Relaxed crystal structures

TiTaBi (P4/nmm), relaxed in r2SCAN:
{"group": "P4/nmm", "origin": 2, "cell": {"a": 3.409, "c": 11.635}, "sites": [["Ta", "2c", 0.25, 0.25, 0.0662], ["Ti", "2c", 0.25, 0.25, 0.8057], ["Bi", "2c", 0.25, 0.25, 0.3489]]}

Ta5HgBi2 (P4/mmm), relaxed in r2SCAN:
{"group": "P4/mmm", "cell": {"a": 3.445, "c": 15.499}, "sites": [["Ta", "1a", 0, 0, 0], ["Ta", "2h", 0.5, 0.5, 0.103], ["Ta", "2g", 0, 0, 0.1962], ["Bi", "2h", 0.5, 0.5, 0.312], ["Hg", "1b", 0, 0, 0.5]]}

NaTi2W4Bi2 (I4/mmm), relaxed in r2SCAN:
{"group": "I4/mmm", "cell": {"a": 3.238, "c": 33.628}, "sites": [["Na", "2a", 0, 0, 0], ["Bi", "4e", 0, 0, 0.423], ["Ti", "4e", 0, 0, 0.1356], ["W", "4e", 0, 0, 0.3187], ["W", "4e", 0, 0, 0.226]]}

Ti2W4CdBi2 (I4/mmm), relaxed in r2SCAN:
{"group": "I4/mmm", "cell": {"a": 3.227, "c": 35.296}, "sites": [["Cd", "2a", 0, 0, 0], ["Bi", "4e", 0, 0, 0.4151], ["Ti", "4e", 0, 0, 0.1413], ["W", "4e", 0, 0, 0.3156], ["W", "4e", 0, 0, 0.2269]]}

NaTi2Ta4Bi2 (I4/mmm), relaxed in r2SCAN:
{"group": "I4/mmm", "cell": {"a": 3.435, "c": 31.641}, "sites": [["Na", "2a", 0, 0, 0], ["Bi", "4e", 0, 0, 0.4251], ["Ti", "4e", 0, 0, 0.1299], ["Ta", "4e", 0, 0, 0.3245], ["Ta", "4e", 0, 0, 0.2246]]}

NaZr2Ta4Bi2 (I4/mmm), relaxed in r2SCAN:
{"group": "I4/mmm", "cell": {"a": 3.662, "c": 30.171}, "sites": [["Na", "2a", 0, 0, 0], ["Bi", "4e", 0, 0, 0.4266], ["Zr", "4e", 0, 0, 0.1259], ["Ta", "4e", 0, 0, 0.3206], ["Ta", "4e", 0, 0, 0.2264]]}

KTi2Ta4Bi2 (I4/mmm), relaxed in r2SCAN:
{"group": "I4/mmm", "cell": {"a": 3.455, "c": 32.7}, "sites": [["K", "2a", 0, 0, 0], ["Bi", "4e", 0, 0, 0.4179], ["Ti", "4e", 0, 0, 0.1343], ["Ta", "4e", 0, 0, 0.3215], ["Ta", "4e", 0, 0, 0.2256]]}

NaHfTi2Ta4Bi2 (P4/mmm), relaxed in r2SCAN:
{"group": "P4/mmm", "cell": {"a": 3.431, "c": 17.796}, "sites": [["Hf", "1a", 0, 0, 0], ["Ta", "2h", 0.5, 0.5, 0.1034], ["Ta", "2g", 0, 0, 0.1851], ["Ti", "2h", 0.5, 0.5, 0.2669], ["Bi", "2g", 0, 0, 0.3663], ["Na", "1d", 0.5, 0.5, 0.5]]}

NaHf2Ta4Bi2 (I4/mmm), relaxed in r2SCAN:
{"group": "I4/mmm", "cell": {"a": 3.54, "c": 31.709}, "sites": [["Na", "2a", 0, 0, 0], ["Bi", "4e", 0, 0, 0.4274], ["Hf", "4e", 0, 0, 0.1292], ["Ta", "4e", 0, 0, 0.3215], ["Ta", "4e", 0, 0, 0.2256]]}

NaHf2Ta4Bi2 (Amm2), relaxed in r2SCAN:
{"group": "Amm2", "cell": {"a": 3.526, "b": 3.536, "c": 32.429}, "sites": [["Bi", "2a", 0, 0, 0], ["Hf", "2b", 0.5, 0, 0.5554], ["Ta", "2a", 0, 0, 0.104], ["Ta", "2b", 0.5, 0, 0.6501], ["Ta", "2a", 0, 0, 0.198], ["Ta", "2b", 0.5, 0, 0.7441], ["Hf", "2a", 0, 0, 0.2924], ["Bi", "2b", 0.5, 0, 0.8482], ["Na", "2a", 0, 0, 0.4161]]}

NaHf2Ta4Bi2 (Pmmm), relaxed in r2SCAN:
{"group": "Pmmm", "cell": {"a": 3.446, "b": 4.711, "c": 13.212}, "sites": [["Ta", "1a", 0, 0, 0], ["Ta", "1f", 0.5, 0.5, 0], ["Ta", "2s", 0.5, 0, 0.1603], ["Hf", "2r", 0, 0.5, 0.1855], ["Bi", "2q", 0, 0, 0.348], ["Na", "1h", 0.5, 0.5, 0.5]]}
